Relaxed structures: P42/mnm RuO2(100) on Cmcm Hf3AlN(010)

6 cells of RuO2(100) on 3 of Hf3AlN(010), with [001] along [10-1]; the film is strained by +4.5% and +0.2% in the plane and −3.7% along its normal. The learned potential PET-MAD placed the film on the substrate, for up to three pairs of terminations. DFT then relaxed up to 6 Å on each side of the interface, with the rest of the substrate held and the rest of the film rigid, and the same atoms of each slab alone.

The interface (18 Al, 54 Hf, 18 N, 72 O and 36 Ru atoms), relaxed in r2SCAN+rVV10:
198
Lattice="3.2948 8.834 0 -9.8844 0 0 0 0 43.2" pbc="T T F"
Al -6.59 6.622 6.915
Al -3.295 6.622 6.915
Al -0.001 6.622 6.915
Al -8.241 2.212 7.161
Al -4.946 2.212 7.161
Al -1.651 2.212 7.161
Hf -4.945 4.839 8.439
Hf -1.65 4.839 8.439
Hf 1.645 4.839 8.439
Hf -4.945 8.41 8.436
Hf -1.651 8.41 8.436
Hf 1.644 8.41 8.436
Hf -6.591 2.208 9.438
Hf -3.296 2.208 9.438
Hf -0.002 2.208 9.438
N -6.593 4.433 9.873
N -3.298 4.433 9.873
N -0.003 4.433 9.873
N -6.591 8.813 9.868
N -3.296 8.813 9.868
N -0.002 8.813 9.868
Hf -6.589 6.625 10.409
Hf -3.294 6.625 10.409
Hf 0.001 6.625 10.409
Hf -8.239 0.361 11.349
Hf -4.944 0.361 11.349
Hf -1.649 0.361 11.349
Hf -8.238 4.058 11.35
Hf -4.943 4.058 11.35
Hf -1.649 4.058 11.35
Al -4.942 6.625 12.695
Al -1.647 6.625 12.695
Al 1.647 6.625 12.695
Al -6.59 2.208 12.766
Al -3.295 2.208 12.766
Al 0 2.208 12.766
Hf -6.59 4.789 14.106
Hf -3.295 4.789 14.106
Hf 0 4.789 14.106
Hf -6.59 8.462 14.106
Hf -3.295 8.462 14.106
Hf 0 8.462 14.106
Hf -8.237 2.208 15.069
Hf -4.942 2.208 15.069
Hf -1.647 2.208 15.069
N -8.237 0 15.562
N -4.942 0 15.562
N -1.647 0 15.562
N -4.942 4.417 15.562
N -1.647 4.417 15.562
N 1.647 4.417 15.562
Hf -4.942 6.625 16.054
Hf -1.647 6.625 16.054
Hf 1.647 6.625 16.054
Hf -6.59 0.372 17.017
Hf -3.295 0.372 17.017
Hf 0 0.372 17.017
Hf -6.59 4.045 17.017
Hf -3.295 4.045 17.017
Hf 0 4.045 17.017
Al -6.619 6.622 18.322
Al -3.321 6.626 18.344
Al 0.048 6.572 18.324
Al -5.022 2.211 18.366
Al -1.552 2.204 18.443
Al -8.244 2.225 18.474
Hf -1.621 8.448 19.681
Hf -5.03 4.835 19.79
Hf 1.668 8.381 19.805
Hf -1.603 4.815 19.855
Hf -4.962 8.463 19.94
Hf 1.65 4.816 20.018
Hf -3.349 2.243 20.521
Hf -6.607 2.193 20.691
Hf 0.119 2.271 20.833
N -3.359 4.409 20.91
N -3.17 8.802 21.097
N -0.016 8.794 21.05
N 3.254 8.78 21.213
N -6.567 4.473 21.379
N -0.04 4.458 21.465
Hf -3.303 6.548 21.783
Hf -0.027 6.674 22.073
Hf -6.58 6.691 22.193
Hf -1.694 0.649 22.613
Hf -4.903 0.523 22.674
O -3.12 2.241 22.676
Hf -4.921 3.806 22.75
O -0.179 2.123 22.933
O -1.804 7.219 22.978
Hf -1.599 3.788 23.162
O -3.282 4.93 23.283
O 1.584 6.029 23.262
O 0.143 8.428 23.482
Hf -8.144 4.027 23.699
O 2.791 8.246 23.702
Hf -8.57 0.448 23.864
Ru -4.593 6.255 24.064
O -6.209 4.44 24.297
Ru -5.825 2.104 24.52
Ru -2.952 8.061 24.457
O -7.789 2.15 24.648
Ru 1.22 7.749 25.028
O -1.682 2.882 25.076
O -4.883 7.827 25.262
Ru -0.777 4.737 25.376
O -0.211 6.599 25.594
O 0.295 0.966 25.664
O -4.288 2.381 25.71
O 1.171 4.186 25.651
O -2.831 5.424 25.652
O 2.494 6.911 26.082
O -1.996 8.406 26.052
Ru -1.544 1.114 26.351
Ru -8.365 2.278 26.75
Ru -2.963 3.682 26.681
Ru -3.987 0.712 26.823
Ru -7.253 5.192 26.881
Ru -1.732 6.665 26.876
Ru -6.038 8.095 26.855
O -8.001 0.534 27.605
O -6.952 3.413 27.587
O -1.456 4.817 27.639
O -2.682 1.966 27.7
O -5.819 6.358 27.708
O -0.425 7.867 27.805
O -4.219 4.185 28.023
O 2.277 8.638 27.964
O -5.322 1.269 28.093
O 0.233 2.699 28.116
O 1.268 5.656 28.108
O -3.128 7.11 28.09
Ru -6.666 0.049 28.962
Ru -1.144 1.531 29.021
Ru -5.555 3 28.956
Ru -0.067 4.446 28.974
Ru -4.451 5.917 28.985
Ru 1.002 7.399 28.992
O -2.526 0.331 29.846
O -6.919 1.803 29.846
O -1.427 3.276 29.846
O -5.82 4.748 29.846
O -0.329 6.22 29.846
O -4.722 7.692 29.846
O 0.222 1.071 30.245
O -4.171 2.543 30.245
O 1.32 4.016 30.245
O -3.073 5.488 30.245
O 2.418 6.96 30.245
O -1.975 8.433 30.245
Ru -3.92 0.777 31.123
Ru -8.313 2.25 31.123
Ru -2.822 3.722 31.123
Ru -7.215 5.194 31.123
Ru -1.724 6.667 31.123
Ru -6.117 8.139 31.123
O -8.056 0.493 31.996
O -2.565 1.966 31.996
O -6.958 3.438 31.996
O -1.467 4.911 31.996
O -5.86 6.383 31.996
O -0.368 7.855 31.996
O -5.308 1.231 32.411
O 0.183 2.703 32.411
O -4.21 4.176 32.411
O 1.281 5.648 32.411
O -3.112 7.12 32.411
O 2.38 8.592 32.411
Ru -6.667 0.046 33.282
Ru -1.176 1.518 33.282
Ru -5.569 2.991 33.282
Ru -0.077 4.463 33.282
Ru -4.471 5.936 33.282
Ru 1.021 7.408 33.282
O -2.52 0.328 34.173
O -6.913 1.8 34.173
O -1.422 3.272 34.173
O -5.815 4.745 34.173
O -0.324 6.217 34.173
O -4.717 7.689 34.173
O 0.177 1.073 34.604
O -4.217 2.546 34.604
O 1.275 4.018 34.604
O -3.118 5.49 34.604
O 2.373 6.963 34.604
O -2.02 8.435 34.604
Ru -3.837 0.753 35.447
Ru -8.23 2.225 35.447
Ru -2.739 3.697 35.447
Ru -7.132 5.17 35.447
Ru -1.641 6.642 35.447
Ru -6.034 8.114 35.447
O -8.273 0.568 36.38
O -2.782 2.04 36.38
O -7.175 3.513 36.38
O -1.684 4.985 36.38
O -6.077 6.457 36.38
O -0.585 7.93 36.38

The strained slab of P42/mnm RuO2(100) alone (72 O and 36 Ru atoms), relaxed in r2SCAN+rVV10:
108
Lattice="3.2948 8.834 0 -9.8844 0 0 0 0 25.92" pbc="T T F"
O -5.451 0.936 6.635
O 0.041 2.408 6.636
O -4.353 3.88 6.635
O 1.139 5.353 6.635
O -3.254 6.825 6.636
O 2.237 8.297 6.635
Ru -0.999 1.109 7.579
Ru -5.392 2.582 7.579
Ru 0.099 4.054 7.579
Ru -4.294 5.526 7.579
Ru 1.197 6.999 7.579
Ru -3.196 8.471 7.579
O -6.884 1.425 8.415
O -1.392 2.898 8.415
O -5.785 4.37 8.415
O -0.294 5.842 8.415
O -4.687 7.315 8.415
O 0.804 8.787 8.415
O -9.561 0.686 8.854
O -4.069 2.159 8.854
O -8.463 3.631 8.854
O -2.971 5.103 8.854
O -7.364 6.576 8.854
O -1.873 8.048 8.854
Ru -3.822 0.401 9.735
Ru -8.215 1.874 9.735
Ru -2.723 3.346 9.735
Ru -7.116 4.819 9.735
Ru -1.625 6.291 9.735
Ru -6.018 7.763 9.735
O -7.948 0.113 10.608
O -2.457 1.585 10.608
O -6.85 3.057 10.608
O -1.359 4.53 10.608
O -5.752 6.002 10.608
O -0.261 7.474 10.608
O -5.2 0.85 11.013
O 0.291 2.322 11.013
O -4.101 3.794 11.013
O 1.39 5.267 11.013
O -3.004 6.739 11.013
O 2.488 8.211 11.013
Ru -1.062 1.135 11.892
Ru -5.455 2.607 11.891
Ru 0.036 4.08 11.891
Ru -4.357 5.552 11.891
Ru 1.134 7.024 11.891
Ru -3.259 8.497 11.891
O -6.817 1.421 12.758
O -1.326 2.893 12.758
O -5.719 4.365 12.758
O -0.228 5.838 12.758
O -4.621 7.31 12.758
O 0.871 8.783 12.758
O -9.561 0.689 13.157
O -4.07 2.161 13.157
O -8.463 3.633 13.157
O -2.971 5.106 13.157
O -7.365 6.578 13.157
O -1.873 8.05 13.157
Ru -3.818 0.395 14.036
Ru -8.212 1.867 14.036
Ru -2.72 3.34 14.036
Ru -7.113 4.812 14.036
Ru -1.622 6.284 14.036
Ru -6.015 7.757 14.036
O -7.955 0.111 14.909
O -2.463 1.584 14.909
O -6.856 3.056 14.909
O -1.365 4.528 14.909
O -5.758 6.001 14.909
O -0.267 7.473 14.909
O -5.207 0.849 15.323
O 0.285 2.321 15.323
O -4.109 3.793 15.323
O 1.383 5.266 15.323
O -3.01 6.738 15.323
O 2.481 8.21 15.323
Ru -1.074 1.136 16.195
Ru -5.467 2.608 16.195
Ru 0.024 4.081 16.195
Ru -4.369 5.553 16.195
Ru 1.122 7.026 16.195
Ru -3.271 8.498 16.195
O -6.812 1.418 17.086
O -1.32 2.89 17.086
O -5.713 4.362 17.086
O -0.222 5.835 17.086
O -4.615 7.307 17.086
O 0.876 8.779 17.086
O -9.606 0.691 17.517
O -4.115 2.163 17.517
O -8.508 3.636 17.517
O -3.017 5.108 17.517
O -7.41 6.58 17.517
O -1.919 8.053 17.517
Ru -3.735 0.37 18.359
Ru -8.129 1.843 18.359
Ru -2.637 3.315 18.359
Ru -7.03 4.787 18.359
Ru -1.539 6.26 18.359
Ru -5.932 7.732 18.359
O -8.172 0.186 19.293
O -2.68 1.658 19.293
O -7.074 3.13 19.293
O -1.582 4.603 19.293
O -5.975 6.075 19.293
O -0.484 7.547 19.293
